Relaxed structures: R32 Ni3S2(10-11) on F-43m InP(110)

3 cells of Ni3S2(10-11) on 2 of InP(110), with [1-10-1] along [1-10]; the film is strained by +3.5% and −2.5% in the plane and −0.3% along its normal. The learned potential PET-MAD placed the film on the substrate, for up to three pairs of terminations. DFT then relaxed up to 6 Å on each side of the interface, with the rest of the substrate held and the rest of the film rigid, and the same atoms of each slab alone.

The interface (22 In, 27 Ni, 22 P and 18 S atoms), relaxed in r2SCAN+rVV10:
89
Lattice="4.162 0 0 0 11.772 0 0 0 48" pbc="T T F"
P 2.079 4.235 7.358
P 2.079 10.121 7.358
In 4.16 5.468 8.019
In 4.16 11.354 8.019
In 2.084 2.93 9.578
In 2.084 8.816 9.578
P 0.002 1.466 9.678
P 0.002 7.352 9.678
P 2.082 4.383 11.712
P 2.082 10.269 11.712
In 0.002 5.865 11.772
In 0.002 11.752 11.772
P 0 1.472 13.818
In 2.081 2.943 13.818
P 0 7.358 13.818
In 2.081 8.829 13.818
In 0 0 15.899
P 2.081 4.415 15.899
In 0 5.886 15.899
P 2.081 10.3 15.899
P 0 1.472 17.98
In 2.081 2.943 17.98
P 0 7.358 17.98
In 2.081 8.829 17.98
In 0 0 20.061
P 2.081 4.415 20.061
In 0 5.886 20.061
P 2.081 10.3 20.061
P 0 1.472 22.142
In 2.081 2.943 22.142
P 0 7.358 22.142
In 2.081 8.829 22.142
In 0.011 5.783 24.148
P 2.083 10.383 24.18
In 0 0.068 24.254
P 2.09 4.312 24.302
P 0.023 7.462 26.039
In 2.104 8.867 26.207
P 4.133 1.436 26.439
In 2.049 2.922 26.516
In 0.083 5.929 27.981
In 0.078 11.412 28.259
P 2.166 4.619 28.429
P 2.141 9.914 28.494
Ni 1.401 4.851 30.517
S 0.462 6.943 30.517
Ni 1.43 8.96 30.47
S 0.333 2.944 30.615
Ni 1.189 0.998 30.701
S 0.32 10.806 30.89
Ni 2.54 6.887 31.463
Ni 2.463 2.922 31.577
Ni 2.404 10.842 31.739
S 2.441 4.931 32.543
Ni 0.368 3.941 32.596
Ni 0.417 7.87 32.55
S 2.476 8.793 32.583
S 2.421 1.037 32.657
Ni 0.273 0.054 32.787
Ni 1.444 1.08 34.626
S 0.407 3.025 34.631
Ni 1.463 4.992 34.552
S 0.416 6.929 34.621
Ni 1.469 8.882 34.563
S 0.427 10.823 34.697
Ni 2.531 3.006 35.616
Ni 2.531 6.93 35.616
Ni 2.531 10.854 35.616
Ni 0.434 0.076 36.631
S 2.532 1.042 36.602
Ni 0.434 4 36.631
S 2.532 4.966 36.602
Ni 0.434 7.925 36.631
S 2.532 8.89 36.602
Ni 1.546 1.124 38.554
S 0.467 3.065 38.643
Ni 1.546 5.048 38.554
S 0.467 6.989 38.643
Ni 1.546 8.972 38.554
S 0.467 10.913 38.643
Ni 2.553 3.043 39.656
Ni 2.553 6.967 39.656
Ni 2.553 10.891 39.656
Ni 0.401 0.281 40.507
Ni 0.401 4.205 40.507
Ni 0.401 8.13 40.507
S 2.491 1.06 40.659
S 2.491 4.984 40.659
S 2.491 8.908 40.659

The strained slab of R32 Ni3S2(10-11) alone (27 Ni and 18 S atoms), relaxed in r2SCAN+rVV10:
45
Lattice="4.162 0 0 0 11.772 0 0 0 24" pbc="T T F"
S 0.414 3.087 6.954
S 0.413 7.011 6.954
S 0.414 10.934 6.954
Ni 1.291 1.13 7.093
Ni 1.291 5.054 7.093
Ni 1.291 8.978 7.093
Ni 2.506 3.036 7.946
Ni 2.506 6.96 7.946
Ni 2.506 10.884 7.946
Ni 0.367 0.027 9.03
S 2.493 1.048 8.965
Ni 0.367 3.952 9.03
S 2.493 4.972 8.965
Ni 0.367 7.876 9.03
S 2.493 8.896 8.965
Ni 1.485 1.083 10.946
Ni 1.485 5.007 10.946
Ni 1.485 8.931 10.946
S 0.443 3.026 11.02
S 0.443 6.95 11.02
S 0.443 10.874 11.02
Ni 2.558 3.028 11.984
Ni 2.558 6.952 11.984
Ni 2.558 10.876 11.984
Ni 0.461 0.099 12.998
S 2.559 1.065 12.97
Ni 0.461 4.023 12.998
S 2.559 4.989 12.97
Ni 0.461 7.947 12.998
S 2.559 8.913 12.97
Ni 1.573 1.146 14.922
Ni 1.573 5.07 14.922
Ni 1.573 8.994 14.922
S 0.493 3.087 15.011
S 0.493 7.012 15.011
S 0.493 10.936 15.011
Ni 2.579 3.065 16.023
Ni 2.579 6.989 16.023
Ni 2.579 10.914 16.023
Ni 0.428 0.304 16.875
Ni 0.428 4.228 16.875
Ni 0.428 8.152 16.875
S 2.518 1.082 17.027
S 2.518 5.006 17.027
S 2.518 8.93 17.027
